Relaxed crystal structures

Zn3GaO4 (I-42m), relaxed in r2SCAN:
{"group": "I-42m", "cell": {"a": 4.602, "c": 9.197}, "sites": [["Zn", "2a", 0, 0, 0], ["Zn", "4d", 0, 0.5, 0.25], ["Ga", "2b", 0, 0, 0.5], ["O", "8i", 0.2383, 0.2383, 0.38]]}
